Relaxed structures: Sr2AlTaO6

In Sr2AlTaO6, one Ta atom in 4 was replaced by Sc, Ag or Cd. All runs used one cell of 40 atoms, in which the atoms and the lattice relaxed.

Sr2AlTaO6 (Fm-3m), relaxed in r2SCAN+D3(BJ):
{"group": "Fm-3m", "cell": {"a": 7.764}, "sites": [["Al", "4a", 0, 0, 0], ["O", "24e", 0, 0, 0.2455], ["Sr", "8c", 0.25, 0.25, 0.25], ["Ta", "4b", 0, 0, 0.5]]}

Sc substituting for Ta in Sr2AlTaO6 (Fm-3m), 1 in 4, spin-polarized, relaxed in r2SCAN:
{"group": "Pm-3m", "cell": {"a": 7.815}, "sites": [["Al", "1a", 0, 0, 0], ["Al", "3c", 0, 0.5, 0.5], ["O", "6e", 0, 0, 0.2461], ["O", "6f", 0.236, 0.5, 0.5], ["O", "12h", 0, 0.2531, 0.5], ["Sc", "1b", 0.5, 0.5, 0.5], ["Sr", "8g", 0.253, 0.253, 0.253], ["Ta", "3d", 0, 0, 0.5]]}

Sc substituting for Ta in Sr2AlTaO6 (Fm-3m), 1 in 4, spin-polarized, relaxed in PBEsol (doubtful):
{"group": "Pm-3m", "cell": {"a": 7.794}, "sites": [["Al", "1a", 0, 0, 0], ["Al", "3c", 0, 0.5, 0.5], ["O", "6e", 0, 0, 0.2459], ["O", "6f", 0.2367, 0.5, 0.5], ["O", "12h", 0, 0.2533, 0.5], ["Sc", "1b", 0.5, 0.5, 0.5], ["Sr", "8g", 0.2539, 0.2539, 0.2539], ["Ta", "3d", 0, 0, 0.5]]}

Sc substituting for Ta in Sr2AlTaO6 (Fm-3m), 1 in 4, spin-polarized, relaxed in r2SCAN+D3(BJ):
{"group": "Pm-3m", "cell": {"a": 7.791}, "sites": [["Al", "1a", 0, 0, 0], ["Al", "3c", 0, 0.5, 0.5], ["O", "6e", 0, 0, 0.2459], ["O", "6f", 0.2361, 0.5, 0.5], ["O", "12h", 0, 0.2534, 0.5], ["Sc", "1b", 0.5, 0.5, 0.5], ["Sr", "8g", 0.2531, 0.2531, 0.2531], ["Ta", "3d", 0, 0, 0.5]]}

Ag substituting for Ta in Sr2AlTaO6 (Fm-3m), 1 in 4, relaxed in r2SCAN:
40
Lattice="0.0128 -0.0039 -7.7888 -0.0051 -7.7659 -0.0039 -7.7832 -0.0051 0.0128" pbc="T T T"
Ta -3.89 -7.77 -7.78
Al 0.002 -7.767 -7.787
O -5.862 -7.719 -7.765
Al -3.887 -3.887 -7.778
Ta 0.005 -3.884 -7.785
O -0.046 -5.855 -7.743
O -1.982 -3.839 -7.744
O -3.933 -1.988 -7.674
O -3.958 -4.067 -5.863
O -0.01 -0.043 -5.862
O -3.882 -7.665 -5.793
Sr -5.821 -5.817 -5.796
Sr -1.966 -5.814 -5.835
O -7.745 -3.847 -5.786
Sr -5.793 -1.977 -5.796
Sr -1.934 -1.975 -5.837
O -3.695 -1.91 -4.06
Al -3.896 -7.768 -3.886
Ta -0.004 -7.765 -3.892
O -1.991 -7.65 -3.875
O -7.668 -5.786 -3.918
O -1.913 -4.093 -3.944
Ag -3.893 -3.885 -3.884
Al -0.002 -3.882 -3.89
O -0.119 -1.983 -3.85
O -5.796 -0.12 -3.893
O -5.874 -3.676 -3.824
O -4.092 -5.86 -3.708
Sr -1.994 -5.792 -1.972
O -0.042 -3.922 -1.982
Sr -1.966 -1.952 -1.972
O -3.905 -0.104 -1.975
O -7.777 -7.726 -1.906
Sr -5.853 -5.794 -1.931
O -3.829 -3.703 -1.905
Sr -5.821 -1.956 -1.933
O -3.854 -5.781 -0.094
O -5.805 -3.931 -0.024
O -7.741 -1.914 -0.025
O -1.925 -0.05 -0.003

Ag substituting for Ta in Sr2AlTaO6 (Fm-3m), 1 in 4, relaxed in PBEsol:
40
Lattice="0.0204 -0.0079 -7.7702 -0.0112 -7.7425 -0.0079 -7.7665 -0.0112 0.0204" pbc="T T T"
Ta -3.88 -7.753 -7.762
Al 0.004 -7.748 -7.772
Al -3.874 -3.882 -7.758
Ta 0.009 -3.876 -7.768
O -5.849 -7.679 -7.736
O -0.067 -5.843 -7.701
O -1.973 -3.809 -7.7
O -3.943 -1.989 -7.618
O -3.866 -7.615 -5.779
Sr -5.816 -5.822 -5.778
Sr -1.961 -5.804 -5.836
O -3.989 -4.122 -5.847
O -7.703 -3.819 -5.766
Sr -5.77 -1.986 -5.769
Sr -1.905 -1.971 -5.834
O -0.013 -0.073 -5.849
O -3.648 -1.91 -4.105
O -1.91 -4.134 -3.97
Al -3.89 -7.749 -3.877
Ta -0.007 -7.744 -3.887
O -1.988 -7.607 -3.859
O -7.627 -5.776 -3.928
Ag -3.884 -3.878 -3.873
Al -0.001 -3.872 -3.883
O -5.78 -0.149 -3.887
O -5.859 -3.622 -3.776
O -0.142 -1.98 -3.818
O -4.12 -5.846 -3.641
Sr -1.999 -5.77 -1.976
O -0.066 -3.938 -1.98
Sr -1.953 -1.934 -1.968
O -3.903 -0.141 -1.966
O -7.755 -7.683 -1.897
Sr -5.863 -5.785 -1.911
O -3.779 -3.634 -1.899
Sr -5.808 -1.952 -1.909
O -3.825 -5.767 -0.127
O -5.796 -3.947 -0.046
O -7.702 -1.913 -0.045
O -1.92 -0.077 -0.01

Ag substituting for Ta in Sr2AlTaO6 (Fm-3m), 1 in 4, relaxed in r2SCAN+D3(BJ):
40
Lattice="0.0128 -0.0053 -7.7623 -0.0063 -7.7432 -0.0053 -7.7595 -0.0063 0.0128" pbc="T T T"
Ta -3.879 -7.749 -7.755
Al 0.001 -7.746 -7.762
Al -3.876 -3.877 -7.753
Ta 0.004 -3.874 -7.759
O -5.848 -7.698 -7.734
O -0.048 -5.841 -7.714
O -1.978 -3.828 -7.707
O -3.923 -1.986 -7.647
O -3.866 -7.644 -5.773
Sr -5.807 -5.806 -5.778
Sr -1.963 -5.799 -5.817
O -3.964 -4.055 -5.843
O -7.711 -3.835 -5.765
Sr -5.777 -1.975 -5.775
Sr -1.928 -1.971 -5.816
O -0.015 -0.047 -5.844
O -3.692 -1.906 -4.047
Al -3.885 -7.746 -3.874
Ta -0.006 -7.743 -3.881
O -1.988 -7.632 -3.859
O -7.648 -5.77 -3.908
O -1.908 -4.074 -3.95
Ag -3.882 -3.875 -3.871
Al -0.002 -3.871 -3.878
O -5.777 -0.118 -3.884
O -5.857 -3.675 -3.793
O -0.116 -1.98 -3.834
O -4.072 -5.843 -3.696
Sr -1.987 -5.774 -1.968
O -0.053 -3.914 -1.978
Sr -1.958 -1.943 -1.965
O -3.898 -0.106 -1.97
O -7.749 -7.702 -1.899
Sr -5.836 -5.779 -1.927
O -3.8 -3.694 -1.9
Sr -5.802 -1.95 -1.925
O -3.842 -5.764 -0.096
O -5.786 -3.921 -0.036
O -7.716 -1.908 -0.029
O -1.917 -0.051 -0.008

Cd substituting for Ta in Sr2AlTaO6 (Fm-3m), 1 in 4, spin-polarized, relaxed in r2SCAN:
40
Lattice="-0.0162 -0.0005 -7.8549 0.0005 -7.8209 -0.0004 -7.8223 0.0005 -0.0163" pbc="T T T"
O -7.787 -5.893 -7.846
O -3.88 -1.975 -7.737
O -3.92 -4.102 -6.044
O -3.924 -7.697 -5.886
Sr -5.864 -5.853 -5.904
Sr -2.007 -5.846 -5.856
O -0.014 -3.881 -5.875
Sr -5.886 -1.98 -5.92
Sr -2.021 -1.968 -5.872
O -0.013 -0.03 -5.921
O -4.208 -1.809 -4.107
O -0.206 -5.842 -3.959
Al -3.921 -7.819 -3.94
Ta -0.01 -7.819 -3.931
O -5.855 -7.628 -3.94
O -6.023 -4.209 -3.942
Cd -3.921 -3.908 -3.939
Al -0.01 -3.909 -3.931
O -1.82 -3.608 -3.937
O -7.637 -1.975 -3.919
O -1.988 -0.189 -3.938
O -3.635 -6.008 -3.772
Sr -5.822 -5.849 -2.007
Sr -1.957 -5.837 -1.958
O -0.006 -3.937 -1.988
Sr -5.836 -1.971 -2.023
Sr -1.979 -1.964 -1.975
O -3.919 -0.12 -1.993
O -0.008 -7.788 -1.941
O -3.923 -3.715 -1.835
O -3.963 -5.842 -0.141
Ta -3.913 -7.819 -0.012
O -1.926 -7.764 -0.008
Al -0.002 -7.819 -0.004
O -1.983 -3.958 -0.01
O -5.844 -3.858 -0.013
Al -3.913 -3.908 -0.012
Ta -0.002 -3.908 -0.004
O -0.056 -1.924 -0.033
O -5.901 -0.052 -0.015

Cd substituting for Ta in Sr2AlTaO6 (Fm-3m), 1 in 4, spin-polarized, relaxed in r2SCAN+D3(BJ):
40
Lattice="-0.014 -0.0006 -7.8351 0.0005 -7.7952 -0.0006 -7.7934 0.0005 -0.0141" pbc="T T T"
O -7.748 -5.876 -7.829
O -5.833 -3.84 -7.844
O -3.857 -1.972 -7.741
O -3.9 -4.053 -6.023
O -3.908 -7.695 -5.867
Sr -5.837 -5.833 -5.889
O -0.016 -3.873 -5.858
Sr -5.858 -1.975 -5.901
Sr -2.009 -1.962 -5.86
O -0.011 -0.024 -5.907
Sr -1.995 -5.825 -5.849
O -4.204 -1.806 -4.063
Al -3.906 -7.793 -3.929
Ta -0.009 -7.793 -3.922
O -5.829 -7.595 -3.93
O -0.21 -5.82 -3.944
O -5.997 -4.204 -3.934
Cd -3.906 -3.896 -3.928
Al -0.009 -3.896 -3.921
O -1.815 -3.587 -3.922
O -7.602 -1.971 -3.912
O -1.982 -0.196 -3.927
O -3.607 -5.986 -3.794
Sr -5.803 -5.829 -1.996
Sr -1.954 -5.817 -1.956
O -0.003 -3.919 -1.985
Sr -5.817 -1.967 -2.008
Sr -1.975 -1.958 -1.968
O -3.904 -0.097 -1.99
O -0.007 -7.767 -1.935
O -3.912 -3.738 -1.834
O -3.955 -5.82 -0.116
Ta -3.899 -7.793 -0.011
Al -0.002 -7.793 -0.004
O -1.917 -7.732 -0.008
O -1.978 -3.951 -0.013
Al -3.899 -3.895 -0.011
Ta -0.002 -3.896 -0.004
O -0.063 -1.916 -0.028
O -5.881 -0.059 -0.014
